Relaxed surfaces of Zr8N5 (P-4m2)

Miller indices refer to the conventional cell with roughly a = 4.6 Å, c = 9.3 Å. A slab's termination, or an adsorbate's site, needn't be the most stable one. Unless it was free, the lattice is the bulk crystal's, which may come from another functional.

A (100) slab (15 N and 24 Zr atoms), relaxed in r2SCAN with the first 13 atoms held:
39
Lattice="4.5641 0 0 0 9.3419 0 0 0 26.4102" pbc="T T F"
N 2.282 0 12.064
Zr 2.282 2.392 12.064
N 2.282 4.671 12.064
Zr 0 4.803 12.064
Zr 2.282 6.95 12.064
N 0 7.036 12.064
Zr 0 9.215 12.064
N 0 0 14.346
Zr 2.282 0.126 14.346
Zr 0 2.262 14.346
N 2.282 2.306 14.346
Zr 2.282 4.539 14.346
Zr 0 7.08 14.346
N 2.282 0.062 7.406
N 2.282 4.689 7.398
N 0 7.047 7.382
Zr 2.282 2.383 7.584
Zr 0 4.869 7.554
Zr 2.282 6.98 7.571
Zr 0 9.212 7.594
Zr 2.282 0.112 9.79
Zr 0 2.269 9.754
N 2.282 2.325 9.774
Zr 2.282 4.582 9.79
Zr 0 7.066 9.779
N 0 9.333 9.785
N 2.282 -0.001 16.593
Zr 2.282 2.359 16.609
N 2.282 4.655 16.617
Zr 2.282 6.944 16.643
N 0 7.039 16.614
Zr 0 9.262 16.624
Zr 0 4.763 16.659
Zr 2.282 0.112 18.759
Zr 2.282 4.512 18.792
Zr 0 7.086 18.813
Zr 0 2.178 18.901
N 2.282 2.288 19.015
N 0 9.317 19.006

A (001) slab (10 N and 16 Zr atoms), relaxed in r2SCAN with the first 13 atoms held:
26
Lattice="4.5641 0 0 0 4.5641 0 0 0 31.5485" pbc="T T F"
Zr 0 2.282 12.165
N 2.282 2.282 12.297
Zr 2.282 0 12.43
Zr 2.282 2.282 14.576
Zr 0 0 14.707
N 2.282 0 14.662
Zr 2.282 0 16.842
N 0 0 16.968
N 2.282 2.282 16.968
Zr 0 2.282 17.095
Zr 0 0 19.23
N 0 2.282 19.275
Zr 2.282 2.282 19.361
N 0 0 7.528
Zr 2.282 0 7.649
N 2.282 2.282 7.562
Zr 0 2.282 7.781
Zr 0 0 9.904
N 0 2.282 9.921
Zr 2.282 2.282 10.025
Zr 0 2.282 21.543
N 2.282 2.282 21.612
Zr 2.282 0 21.729
Zr 2.282 2.282 23.795
Zr 0 0 23.945
N 2.282 0 24.113

A (101) slab (15 N and 24 Zr atoms), relaxed in r2SCAN with the first 13 atoms held:
39
Lattice="4.5641 0 0 0 10.3972 0 0 0 26.2524" pbc="T T F"
Zr 0 4.358 11.608
Zr 2.282 9.541 11.601
N 2.282 1.192 12.601
N 0 6.39 12.601
Zr 0 1.31 12.659
Zr 2.282 6.504 12.657
Zr 2.282 3.239 13.601
N 0 3.316 13.639
Zr 0 8.422 13.594
N 2.282 8.462 13.613
Zr 2.282 0.071 14.593
Zr 0 5.275 14.596
N 2.282 5.388 14.652
Zr 2.282 1.392 7.615
Zr 0 6.492 7.587
N 2.282 3.206 8.522
N 0 8.368 8.461
Zr 0 3.303 8.615
Zr 2.282 8.402 8.683
Zr 0 0.018 9.372
N 2.282 0.069 9.417
Zr 2.282 5.222 9.47
N 0 5.329 9.483
Zr 2.282 2.05 10.547
Zr 0 7.257 10.522
N 2.282 7.43 10.572
Zr 2.282 7.52 15.645
Zr 0 2.35 15.659
N 2.282 9.566 16.727
N 0 4.36 16.771
Zr 2.282 4.516 16.823
Zr 0 9.704 16.778
Zr 0 6.471 17.617
N 0 1.326 17.722
Zr 2.282 1.257 17.653
N 2.282 6.471 17.765
Zr 2.282 8.407 18.529
Zr 0 3.166 18.581
N 2.282 3.174 18.666

A (201) slab (25 N and 40 Zr atoms), relaxed in r2SCAN with the first 26 atoms held:
65
Lattice="4.5641 0 0 0 19.2332 0 0 0 26.5936" pbc="T T F"
Zr 0 17.486 11.336
N 0 7.992 11.366
Zr 2.282 8.115 11.396
N 2.282 17.609 11.366
Zr 2.282 0.699 11.934
Zr 0 10.189 11.903
N 2.282 10.232 11.913
Zr 2.282 12.401 12.443
N 2.282 2.913 12.474
Zr 0 3.041 12.506
Zr 2.282 5.127 13.015
N 0 5.21 13.036
Zr 0 14.87 13.046
Zr 0 7.328 13.553
N 2.282 7.45 13.583
N 0 17.067 13.583
Zr 2.282 17.19 13.613
Zr 0 0.031 14.12
N 2.282 0.074 14.13
Zr 2.282 9.774 14.151
Zr 2.282 2.243 14.66
N 2.282 11.988 14.691
Zr 0 12.116 14.723
Zr 2.282 14.202 15.232
Zr 0 4.712 15.263
N 0 14.285 15.252
Zr 2.282 2.138 7.579
N 2.282 4.164 7.993
Zr 0 4.257 8.215
N 0 6.406 8.522
Zr 0 16.126 8.644
Zr 2.282 6.304 8.676
N 2.282 8.632 9.065
N 0 18.133 9.109
Zr 0 8.433 9.214
Zr 2.282 18.217 9.318
Zr 0 1.111 9.557
N 2.282 1.167 9.595
Zr 2.282 10.793 9.784
N 2.282 13.019 10.196
Zr 2.282 3.368 10.269
Zr 0 13.16 10.264
Zr 2.282 15.221 10.743
N 0 15.336 10.746
Zr 0 5.807 10.842
Zr 0 16.43 15.771
N 2.282 16.519 15.76
N 0 6.938 15.898
Zr 2.282 7.092 15.925
Zr 0 9.175 16.324
Zr 2.282 18.789 16.321
N 2.282 9.219 16.446
Zr 2.282 11.387 16.782
N 2.282 1.787 16.967
Zr 0 1.93 16.985
Zr 2.282 4.035 17.428
Zr 0 13.791 17.4
N 0 4.116 17.481
Zr 0 6.111 17.919
Zr 2.282 16.07 17.893
N 2.282 6.134 17.993
N 0 15.882 18.093
Zr 0 18.047 18.493
N 2.282 18.112 18.626
Zr 2.282 0.96 18.959

A (111) slab (40 N and 64 Zr atoms), relaxed in r2SCAN:
104
Lattice="6.4546 0 0 0 19.7673 0 0 0 27.2016" pbc="T T F"
Zr 1.514 8.429 7.77
Zr 4.765 18.268 7.759
N 6.422 3.573 7.888
Zr 0.087 5.577 8.274
Zr 3.114 5.786 8.289
Zr 6.297 15.569 8.265
N 4.833 0.484 8.38
N 1.609 10.439 8.41
Zr 3.272 15.539 8.352
Zr 4.857 2.624 8.792
Zr 1.545 12.514 8.905
Zr 1.648 2.987 9.009
N 3.173 7.857 9.001
N 3.265 17.712 9.036
N 6.385 17.691 8.998
N 0.043 7.885 9.06
Zr 4.9 12.843 9.145
Zr 3.28 9.942 9.727
Zr 0.025 0.012 9.752
Zr 3.191 0.182 9.823
N 1.621 5.104 9.797
N 4.868 14.97 9.811
Zr 6.445 10.038 9.873
N 3.241 2.321 10.49
Zr 4.841 7.386 10.515
N 0.038 12.212 10.541
Zr 1.605 17.245 10.527
Zr 1.621 7.158 10.614
Zr 4.858 17.016 10.615
Zr 3.298 4.47 11.218
N 4.818 9.437 11.331
Zr 0.034 14.364 11.287
Zr 3.238 14.492 11.291
N 1.607 19.318 11.302
Zr 0.041 4.609 11.359
Zr 1.615 1.67 12.008
Zr 4.86 11.554 12.045
Zr 4.856 1.912 12.084
N 3.243 6.742 12.071
N 6.438 6.735 12.095
Zr 1.63 11.803 12.13
N 0.031 16.614 12.084
N 3.215 16.619 12.094
N 4.845 4.02 12.808
N 1.642 13.908 12.83
Zr 3.239 18.745 12.803
Zr 6.432 8.847 12.853
Zr 3.211 8.991 12.859
Zr 0.015 18.867 12.857
Zr 4.844 6.084 13.537
Zr 1.625 15.962 13.541
N 0.004 1.255 13.592
N 3.231 11.136 13.609
Zr 1.617 6.307 13.664
Zr 4.853 16.196 13.661
Zr 6.438 3.4 14.342
Zr 3.205 3.544 14.349
Zr 3.242 13.291 14.345
N 1.618 8.371 14.394
Zr 0.012 13.412 14.399
N 4.869 18.25 14.371
Zr 4.857 0.588 15.072
N 0.016 5.648 15.13
N 3.211 5.656 15.107
Zr 1.629 10.478 15.117
N 3.259 15.544 15.118
N 6.442 15.539 15.108
Zr 1.633 0.837 15.156
Zr 4.842 10.72 15.193
Zr 3.268 7.781 15.843
N 1.591 2.954 15.871
N 4.834 12.84 15.899
Zr 0.011 17.666 15.911
Zr 3.261 17.794 15.915
Zr 0.07 7.92 15.984
Zr 4.849 5.232 16.588
Zr 1.631 15.142 16.587
N 3.265 0.179 16.661
Zr 1.614 5.004 16.687
N 0.013 10.069 16.712
Zr 4.832 14.912 16.675
Zr 3.217 2.353 17.329
N 4.848 7.287 17.405
Zr 6.419 12.209 17.379
Zr 3.252 12.378 17.449
N 1.641 17.188 17.391
Zr 0.053 2.449 17.474
N 3.27 4.505 18.142
Zr 1.673 19.315 18.056
N 6.401 4.534 18.2
Zr 4.875 9.404 18.192
N 0.037 14.446 18.166
N 3.157 14.467 18.204
Zr 4.772 19.644 18.297
Zr 1.629 9.767 18.41
N 4.836 1.952 18.791
N 1.605 11.906 18.822
Zr 0.044 16.619 18.85
Zr 6.341 6.604 18.913
Zr 3.315 6.814 18.928
Zr 3.07 16.589 18.937
N 3.195 8.818 19.314
Zr 4.741 3.961 19.431
Zr 1.537 13.89 19.442

A (201) slab (25 N and 40 Zr atoms), relaxed in r2SCAN with the first 23 atoms held:
65
Lattice="4.5641 0 0 0 19.2332 0 0 0 26.0843" pbc="T T F"
Zr 2.282 6.21 11.366
N 0 6.293 11.386
Zr 0 15.953 11.397
Zr 0 8.411 11.904
N 2.282 8.534 11.934
N 0 18.15 11.934
Zr 2.282 18.273 11.964
Zr 0 1.114 12.47
N 2.282 1.157 12.481
Zr 2.282 10.857 12.501
Zr 2.282 3.326 13.011
N 2.282 13.071 13.042
Zr 0 13.2 13.074
Zr 0 5.795 13.614
Zr 2.282 15.285 13.583
N 0 15.368 13.603
Zr 0 17.486 14.121
N 0 7.992 14.151
Zr 2.282 8.115 14.181
N 2.282 17.609 14.151
Zr 2.282 0.699 14.718
Zr 0 10.189 14.687
N 2.282 10.232 14.698
N 0 0.286 7.599
Zr 2.282 0.354 7.683
N 2.282 2.414 7.947
Zr 0 2.35 8.094
Zr 2.282 12.188 8.151
N 2.282 14.219 8.557
Zr 2.282 4.474 8.73
Zr 0 14.297 8.775
N 0 16.422 9.117
Zr 0 6.84 9.234
Zr 2.282 16.29 9.271
Zr 0 18.526 9.595
N 2.282 18.695 9.623
N 0 9.012 9.655
Zr 2.282 9.09 9.858
Zr 0 11.193 10.114
N 2.282 11.26 10.19
Zr 2.282 1.816 10.306
Zr 2.282 13.453 10.838
N 2.282 4.012 10.861
Zr 0 4.126 10.868
N 2.282 2.933 15.197
Zr 2.282 12.424 15.193
Zr 0 3.056 15.258
Zr 0 14.794 15.791
Zr 2.282 5.226 15.884
N 0 5.262 15.915
Zr 0 7.44 16.255
N 2.282 7.519 16.458
N 0 17.071 16.462
Zr 2.282 17.244 16.487
Zr 2.282 9.761 16.838
Zr 0 0.119 16.85
N 2.282 0.118 17.006
Zr 2.282 2.309 17.282
Zr 0 12.074 17.437
N 2.282 11.876 17.557
Zr 0 4.324 17.903
Zr 2.282 14.108 17.856
N 0 14.148 18.088
Zr 0 16.169 18.439
N 2.282 16.247 18.49

A (203) slab (30 N and 48 Zr atoms), relaxed in r2SCAN with the first 32 atoms held:
78
Lattice="4.5641 0 0 0 23.1638 0 0 0 27.381" pbc="T T F"
Zr 2.282 11.196 11.52
N 2.282 22.885 11.598
Zr 0 22.991 11.676
Zr 0 19.592 12.015
N 2.282 19.628 12.041
Zr 2.282 8.116 12.092
Zr 0 16.317 12.444
N 0 4.837 12.518
N 2.282 16.419 12.518
Zr 2.282 4.939 12.593
Zr 2.282 1.559 12.945
N 0 1.628 12.996
Zr 0 13.246 13.022
N 2.282 9.954 13.439
Zr 2.282 21.429 13.36
Zr 0 10.06 13.517
Zr 0 6.662 13.855
N 2.282 6.697 13.881
Zr 2.282 18.349 13.932
Zr 0 3.386 14.284
N 2.282 3.488 14.359
N 0 15.07 14.359
Zr 2.282 15.172 14.434
Zr 2.282 11.792 14.786
N 0 11.861 14.836
Zr 0 0.315 14.863
Zr 2.282 8.498 15.201
N 2.282 20.187 15.279
Zr 0 20.293 15.357
Zr 0 16.895 15.696
N 2.282 16.93 15.722
Zr 2.282 5.418 15.773
Zr 0 5.876 7.564
Zr 0 2.68 7.967
N 2.282 2.401 8.108
Zr 2.282 11.059 8.545
N 0 7.567 8.799
Zr 2.282 7.548 9.005
N 0 4.338 9.239
Zr 2.282 4.361 9.195
Zr 0 16.124 9.438
N 2.282 12.705 9.729
Zr 2.282 1.15 9.768
Zr 0 12.756 9.876
Zr 0 9.395 10.048
N 2.282 9.425 10.092
Zr 2.282 21.138 10.397
Zr 0 6.067 10.603
N 0 17.78 10.646
N 2.282 6.238 10.701
Zr 2.282 17.761 10.878
Zr 2.282 14.493 11.06
N 0 14.598 11.086
Zr 0 3.005 11.157
Zr 0 13.603 16.138
N 2.282 13.727 16.23
N 0 2.108 16.278
Zr 2.282 2.247 16.353
Zr 2.282 22.069 16.582
Zr 0 10.555 16.682
N 0 22.1 16.682
Zr 2.282 18.746 16.882
N 2.282 7.247 17.171
Zr 0 7.351 17.232
Zr 0 4.024 17.49
Zr 2.282 15.475 17.521
N 2.282 3.996 17.647
Zr 0 0.6 17.854
N 2.282 0.601 17.941
N 0 12.346 18.138
Zr 2.282 12.379 18.171
Zr 2.282 9.111 18.46
N 0 9.162 18.515
Zr 2.282 5.767 18.74
Zr 0 14.097 19.347
N 2.282 14.27 19.303
Zr 0 10.824 19.725
N 2.282 10.792 19.816

A (304) slab (40 N and 64 Zr atoms), relaxed in r2SCAN with the first 52 atoms held:
104
Lattice="4.5641 0 0 0 33.4475 0 0 0 27.0699" pbc="T T F"
Zr 2.282 11.631 11.212
Zr 0 20.041 11.244
Zr 0 3.441 11.324
N 2.282 20.079 11.268
N 0 28.465 11.284
Zr 2.282 28.571 11.353
N 2.282 0.177 11.921
Zr 0 16.795 11.852
N 2.282 16.901 11.921
Zr 2.282 25.215 11.89
N 0 25.287 11.937
Zr 0 0.288 11.994
Zr 2.282 8.586 11.952
Zr 2.282 21.949 12.487
Zr 0 30.36 12.519
N 2.282 30.397 12.543
N 0 5.336 12.559
Zr 2.282 5.442 12.628
Zr 0 13.76 12.599
Zr 0 27.114 13.127
Zr 2.282 2.086 13.165
N 0 2.159 13.212
N 2.282 10.496 13.196
Zr 2.282 18.905 13.227
N 2.282 27.22 13.196
Zr 0 10.607 13.268
Zr 0 7.232 13.793
N 2.282 7.269 13.818
N 0 15.655 13.834
Zr 2.282 32.268 13.761
Zr 2.282 15.761 13.903
Zr 0 24.079 13.874
Zr 0 3.985 14.402
Zr 2.282 12.405 14.44
N 2.282 4.091 14.471
N 0 12.477 14.487
N 2.282 20.815 14.471
Zr 0 20.925 14.543
Zr 2.282 29.224 14.502
Zr 2.282 9.139 15.036
Zr 0 0.95 15.149
Zr 0 17.55 15.068
N 2.282 17.587 15.092
N 0 25.974 15.108
Zr 2.282 26.08 15.177
Zr 0 14.304 15.677
N 2.282 14.41 15.746
Zr 2.282 22.724 15.715
N 2.282 31.133 15.746
Zr 2.282 6.095 15.777
N 0 22.796 15.762
Zr 0 31.244 15.818
Zr 0 6.102 7.558
Zr 0 2.935 8.145
Zr 2.282 11.333 8.248
N 2.282 2.667 8.301
N 0 7.859 8.695
Zr 2.282 7.854 8.901
Zr 0 16.433 8.861
N 0 4.657 9.321
Zr 2.282 4.685 9.273
N 2.282 13.038 9.344
Zr 0 13.103 9.481
Zr 2.282 21.582 9.582
Zr 0 9.755 9.842
N 2.282 9.787 9.883
Zr 2.282 1.507 10.025
N 0 18.167 9.974
Zr 2.282 18.158 10.213
Zr 0 26.718 10.153
Zr 0 6.464 10.581
Zr 2.282 14.903 10.57
N 0 15.003 10.592
N 2.282 23.33 10.629
N 2.282 6.639 10.668
Zr 0 23.405 10.777
Zr 2.282 31.812 10.804
Zr 2.282 19.464 16.154
Zr 0 27.902 16.284
Zr 0 11.276 16.397
N 2.282 27.906 16.422
N 0 2.815 16.466
Zr 2.282 2.957 16.532
Zr 0 24.556 16.811
N 2.282 24.549 16.901
Zr 2.282 16.228 16.96
N 0 33.119 17.041
Zr 2.282 33.064 16.96
N 2.282 7.998 17.071
Zr 0 8.105 17.128
Zr 2.282 29.746 17.421
Zr 0 4.795 17.571
N 2.282 4.777 17.725
N 0 13.144 17.746
Zr 2.282 13.18 17.779
Zr 0 1.4 18.121
N 2.282 1.398 18.205
Zr 2.282 9.932 18.253
N 0 9.987 18.304
Zr 2.282 6.607 18.72
N 2.282 15.129 18.807
Zr 0 14.96 18.854
Zr 0 11.715 19.419
N 2.282 11.689 19.509

A (001) slab (10 N and 16 Zr atoms), relaxed in r2SCAN with the first 13 atoms held:
26
Lattice="4.5641 0 0 0 4.5641 0 0 0 31.5374" pbc="T T F"
Zr 0 0 12.154
N 0 2.282 12.198
Zr 2.282 2.282 12.285
Zr 0 2.282 14.431
N 2.282 2.282 14.563
Zr 2.282 0 14.695
Zr 2.282 2.282 16.842
N 2.282 0 16.928
Zr 0 0 16.972
Zr 2.282 0 19.108
N 0 0 19.234
N 2.282 2.282 19.234
Zr 0 2.282 19.361
N 2.282 0 7.517
Zr 0 0 7.706
Zr 2.282 2.282 7.702
Zr 2.282 0 9.848
N 0 0 9.886
N 2.282 2.282 9.88
Zr 0 2.282 10.022
Zr 0 0 21.536
N 0 2.282 21.52
Zr 2.282 2.282 21.591
Zr 0 2.282 23.71
Zr 2.282 0 23.855
N 2.282 2.282 24.012

A (311) slab (40 N and 64 Zr atoms), relaxed in r2SCAN with the first 39 atoms held:
104
Lattice="10.3972 0 0 -4.3867 13.1218 0 0 0 26.7396" pbc="T T F"
Zr 2.032 0.657 11.392
N -0.069 7.175 11.408
Zr 5.155 7.164 11.412
Zr 1.89 6.278 11.74
N 7.202 6.226 11.76
Zr 5.122 12.735 11.779
Zr -1.148 5.288 12.108
N -3.316 11.838 12.112
Zr 1.975 11.795 12.128
Zr 6.319 4.249 12.493
N 1.002 4.304 12.473
Zr -1.31 10.919 12.453
N 4.007 10.865 12.473
Zr 3.151 3.319 12.838
N 8.325 3.33 12.834
Zr 6.039 9.934 12.818
Zr -0.114 2.433 13.167
N 5.199 2.381 13.186
Zr 3.119 8.89 13.205
Zr 7.246 1.443 13.534
N 5.077 7.993 13.538
Zr -0.029 7.951 13.554
Zr 4.316 0.404 13.92
N 9.395 0.459 13.899
N 2.004 7.02 13.899
Zr 7.083 7.074 13.879
Zr 4.036 6.089 14.245
Zr -3.239 12.596 14.265
N 1.935 12.607 14.26
Zr 1.115 5.045 14.632
N -1.192 11.658 14.613
Zr 3.893 11.71 14.593
N 3.074 4.148 14.965
Zr 8.365 4.106 14.98
Zr 0.856 10.72 14.96
N 0 3.175 15.326
Zr 5.08 3.229 15.306
Zr -2.075 9.681 15.346
N 3.005 9.736 15.326
Zr 5.175 10.995 7.693
Zr 2.07 10.127 7.938
N -3.358 10.072 7.982
N 4.027 9.19 8.122
Zr 6.339 2.427 8.267
Zr -1.357 9.378 8.314
N 1.237 2.357 8.422
Zr 5.991 8.255 8.612
N 8.203 1.646 8.654
Zr 3.168 1.726 8.69
N 5.269 0.741 8.831
Zr -0.188 0.979 8.883
Zr 3.101 7.354 9.074
N 5.067 6.35 9.189
Zr 2.92 12.849 9.21
Zr -0.041 6.437 9.326
N 2.015 5.464 9.565
Zr -0.005 11.965 9.57
N 5.085 11.967 9.569
Zr 7.068 5.509 9.694
Zr 4.029 4.534 9.823
N 1.943 10.969 9.974
Zr -3.241 11.086 9.998
Zr 1.124 3.506 10.263
N -1.21 10.11 10.291
Zr 3.927 10.082 10.35
N 3.096 2.588 10.663
Zr 8.306 2.578 10.675
Zr 0.846 9.136 10.687
N -0.012 1.612 11.018
Zr 5.123 1.62 11.066
Zr -2.09 8.103 11.082
N 3.02 8.118 11.089
Zr 2.037 2.243 15.666
N -0.057 8.746 15.73
Zr 5.123 8.779 15.68
Zr 9.496 1.194 16.034
Zr 1.926 7.778 16.068
N 7.203 7.815 16.06
N 1.07 0.268 16.439
Zr 6.321 0.271 16.408
Zr -1.097 6.828 16.494
N 0.975 5.828 16.806
Zr -1.284 12.462 16.755
N 3.988 12.504 16.768
Zr 6.335 5.827 16.884
Zr 3.127 4.938 17.044
N 8.327 4.93 17.166
Zr 5.94 11.528 17.232
Zr -0.135 3.964 17.362
Zr 3.063 10.518 17.393
N 5.209 4.075 17.523
Zr 7.246 3.01 17.691
Zr 0.12 9.471 17.843
N 5.051 9.615 17.915
Zr 7.064 8.682 17.994
Zr 4.322 2.162 18.09
N 2.086 8.698 18.129
N 9.378 2.095 18.242
Zr 1.163 1.06 18.432
Zr 3.972 7.908 18.491
N 6.231 1.194 18.621
Zr 8.272 0.369 18.733
N 3.199 0.423 18.8
Zr 0.617 12.587 19.101

A (311) slab (40 N and 64 Zr atoms), relaxed in r2SCAN with the first 39 atoms held:
104
Lattice="10.3972 0 0 -4.3867 13.1218 0 0 0 26.7563" pbc="T T F"
Zr 7.246 1.443 11.414
Zr -0.029 7.951 11.434
N 5.077 7.993 11.418
Zr 4.316 0.404 11.799
N 9.395 0.459 11.779
N 2.004 7.02 11.779
Zr 7.083 7.074 11.759
Zr 4.036 6.089 12.124
Zr -3.239 12.596 12.144
N 1.935 12.607 12.14
Zr 1.115 5.045 12.512
N -1.192 11.658 12.492
Zr 3.893 11.71 12.473
N 3.074 4.148 12.844
Zr 0.856 10.72 12.84
Zr 8.365 4.106 12.86
N 0 3.175 13.205
Zr 5.08 3.229 13.185
Zr -2.075 9.681 13.226
N 3.005 9.736 13.205
Zr 2.032 2.244 13.551
N -0.069 8.763 13.567
Zr 5.155 8.751 13.571
Zr 9.509 1.201 13.938
N 7.202 7.814 13.919
Zr 1.89 7.866 13.899
N 1.07 0.303 14.271
Zr 6.362 0.261 14.287
Zr -1.148 6.876 14.267
N 1.002 5.891 14.632
Zr -1.31 12.506 14.612
N 4.007 12.452 14.632
Zr 6.319 5.837 14.652
Zr 3.151 4.907 14.997
N 8.325 4.918 14.993
Zr 6.039 11.521 14.977
Zr -0.114 4.021 15.326
N 5.199 3.969 15.345
Zr 3.119 10.478 15.364
Zr -0.031 11.659 7.611
N 5.254 11.523 7.753
N 1.858 10.868 7.937
Zr -3.204 10.935 7.983
N -1.115 9.942 8.144
Zr 3.815 10.135 8.28
Zr 1.15 3.374 8.417
N 3.013 2.456 8.71
Zr 8.451 2.522 8.656
Zr 0.864 9.053 8.736
N 0.05 1.59 8.905
N 3.023 8.076 8.872
Zr 5.002 1.734 8.989
Zr -2.045 8.103 9.034
Zr 2.045 0.583 9.187
N -0.075 7.12 9.203
Zr 5.124 7.235 9.379
N 7.191 6.245 9.539
Zr 5.137 12.742 9.56
Zr 1.905 6.381 9.663
Zr -1.13 5.309 9.88
N -3.299 11.818 9.986
Zr 1.919 11.881 9.951
N 1.072 4.28 10.288
Zr 6.378 4.314 10.283
N 3.977 10.902 10.321
Zr -1.26 10.908 10.365
N 8.332 3.333 10.68
Zr 3.149 3.367 10.744
Zr 6.029 9.931 10.712
N 5.187 2.427 11.021
Zr -0.119 2.424 11.096
Zr 3.104 8.907 11.119
Zr 7.247 3.004 15.67
Zr -0.065 9.543 15.712
N 5.064 9.547 15.737
N 9.369 2.047 16.018
Zr 7.091 8.612 16.036
Zr 4.308 1.994 16.085
N 1.987 8.626 16.084
N 6.329 1.048 16.445
Zr 1.092 1.107 16.391
Zr 3.96 7.65 16.535
Zr 8.318 0.074 16.824
N 3.176 0.185 16.765
Zr 1.085 6.577 16.756
Zr 8.409 5.671 17.107
N 3.082 5.715 17.223
Zr 0.826 12.302 17.22
Zr 5.104 4.742 17.367
N 0.006 4.816 17.542
N 2.907 11.278 17.511
Zr -2.148 11.413 17.528
Zr 1.974 3.876 17.822
Zr 5.18 10.262 17.807
N -0.152 10.363 17.904
Zr -0.926 2.847 18.017
N -3.166 9.568 18.091
Zr 1.884 9.553 18.056
Zr -1.364 8.672 18.428
Zr 6.437 1.815 18.481
N 1.014 2.006 18.624
Zr 3.003 1.058 18.739
N 8.411 1.126 18.869
Zr -0.077 0.245 19.157

A (102) slab (20 N and 32 Zr atoms), relaxed in r2SCAN with the first 19 atoms held:
52
Lattice="4.5641 0 0 0 13.0612 0 0 0 28.0577" pbc="T T F"
Zr 2.282 9.928 12.304
N 0 0.248 12.417
Zr 2.282 0.186 12.357
N 0 3.492 12.397
Zr 2.282 6.798 12.436
Zr 2.282 3.582 12.485
Zr 0 1.807 13.94
N 2.282 1.897 14.029
Zr 0 5.11 13.977
N 2.282 5.141 14.008
N 2.282 8.428 14.029
Zr 0 8.522 14.121
Zr 0 11.746 14.08
Zr 2.282 6.738 15.569
Zr 2.282 10.058 15.621
N 0 0.302 15.661
Zr 2.282 0.393 15.749
Zr 2.282 3.608 15.701
N 0 10.119 15.682
Zr 0 2.002 7.58
Zr 0 5.225 7.634
N 2.282 1.708 7.667
Zr 2.282 3.489 9.036
N 0 3.463 9.073
N 0 6.694 9.11
Zr 2.282 0.255 9.153
Zr 2.282 6.657 9.302
Zr 2.282 10.096 9.29
Zr 0 8.315 10.605
Zr 0 4.968 10.68
N 2.282 8.36 10.674
N 2.282 11.629 10.731
Zr 0 1.874 10.792
N 2.282 5.122 10.795
Zr 0 11.725 10.839
Zr 0 11.654 17.223
Zr 0 1.884 17.293
N 2.282 1.959 17.323
N 2.282 5.2 17.339
Zr 0 8.567 17.32
N 2.282 11.757 17.322
Zr 0 5.35 17.414
Zr 2.282 3.574 18.713
Zr 2.282 0.239 18.849
N 0 6.935 18.944
Zr 2.282 6.905 18.871
N 0 10.13 19.03
Zr 2.282 10.165 19.064
Zr 0 8.393 20.376
Zr 0 11.727 20.439
N 2.282 8.36 20.471
N 2.282 11.867 20.457

A (313) slab (40 N and 64 Zr atoms), relaxed in r2SCAN with the first 45 atoms held:
104
Lattice="10.3972 0 0 -2.0035 14.2932 0 0 0 27.0285" pbc="T T F"
Zr 4.358 2.068 11.428
Zr 3.239 9.198 11.374
N 8.462 9.202 11.385
N 1.192 4.539 11.725
Zr 5.275 11.67 11.672
Zr 6.504 4.555 11.778
Zr 8.422 7.01 12.021
N 3.316 7.023 12.065
Zr 7.538 14.173 12.076
Zr 0.071 9.483 12.324
Zr 1.31 2.37 12.435
N 6.39 2.353 12.38
N 5.388 9.5 12.38
Zr 3.239 4.826 12.683
N 8.462 4.83 12.695
Zr 2.354 11.989 12.738
N 1.192 0.167 13.034
Zr 5.275 7.298 12.981
Zr 6.504 0.183 13.087
Zr 8.422 2.638 13.331
N 3.316 2.651 13.374
Zr 7.538 9.801 13.386
Zr 0.071 5.111 13.633
N 5.388 5.128 13.689
Zr -0.693 12.291 13.745
N 4.387 12.274 13.689
Zr 3.239 0.454 13.992
N 8.462 0.457 14.004
Zr 2.354 7.617 14.047
Zr 5.275 2.925 14.291
N -0.812 10.088 14.344
Zr 4.5 10.104 14.397
Zr 6.419 12.559 14.64
Zr 7.538 5.429 14.695
N 1.313 12.572 14.683
Zr 0.071 0.739 14.943
N 5.388 0.755 14.998
N 4.387 7.902 14.998
Zr -0.693 7.919 15.054
Zr 1.235 10.375 15.302
N 6.459 10.378 15.314
Zr 2.354 3.245 15.357
Zr 3.271 12.846 15.6
Zr 4.5 5.732 15.706
N 9.585 5.716 15.653
Zr 6.435 1.056 7.615
Zr 8.484 3.308 8.087
Zr -0.631 12.948 8.31
N 8.436 1.194 8.448
Zr 3.341 1.073 8.608
Zr 5.447 3.576 8.815
N 0.023 3.525 8.911
Zr 4.527 10.779 8.884
N 1.255 13.246 9.126
Zr 0.083 1.361 9.302
Zr 6.438 13.342 9.263
N 5.342 1.446 9.481
Zr -0.664 8.613 9.613
Zr 1.967 3.975 9.679
N 6.392 11.081 9.713
N 7.459 3.923 9.775
Zr 1.315 11.106 9.857
Zr 3.264 13.518 10.021
N 8.489 13.52 10.044
Zr 4.44 6.464 10.154
Zr 7.304 1.697 10.447
N 1.21 8.879 10.401
Zr 6.434 8.948 10.591
Zr 8.427 11.335 10.588
N 3.346 11.354 10.691
Zr 9.522 4.272 10.791
N 6.361 6.749 11.097
N 5.434 13.847 11.085
Zr 0.084 13.863 11.073
Zr 1.332 6.74 11.152
Zr 7.527 0.947 15.986
N 1.33 8.224 15.972
Zr 6.367 8.173 15.99
Zr 9.672 3.572 16.347
N 3.366 10.634 16.282
Zr 8.459 10.598 16.313
N 4.361 3.612 16.36
Zr 1.225 6.051 16.58
N 6.467 6.027 16.674
Zr 0.396 13.154 16.689
Zr 3.271 8.411 16.839
N 9.555 1.344 16.996
Zr 4.484 1.473 16.962
Zr 6.483 3.797 17.143
Zr 5.461 10.922 17.232
N 1.311 3.916 17.291
Zr 8.416 6.25 17.409
N 3.179 6.312 17.523
N 2.328 13.571 17.675
Zr 1.199 1.757 17.838
Zr 7.806 13.456 17.838
N 6.44 1.678 17.947
N 7.366 11.465 17.862
Zr 3.168 4.184 18.098
N -0.578 13.934 18.501
Zr 4.247 13.922 18.536
Zr 8.412 1.946 18.672
N 3.17 2.048 18.832
Zr 3.234 0.109 19.357
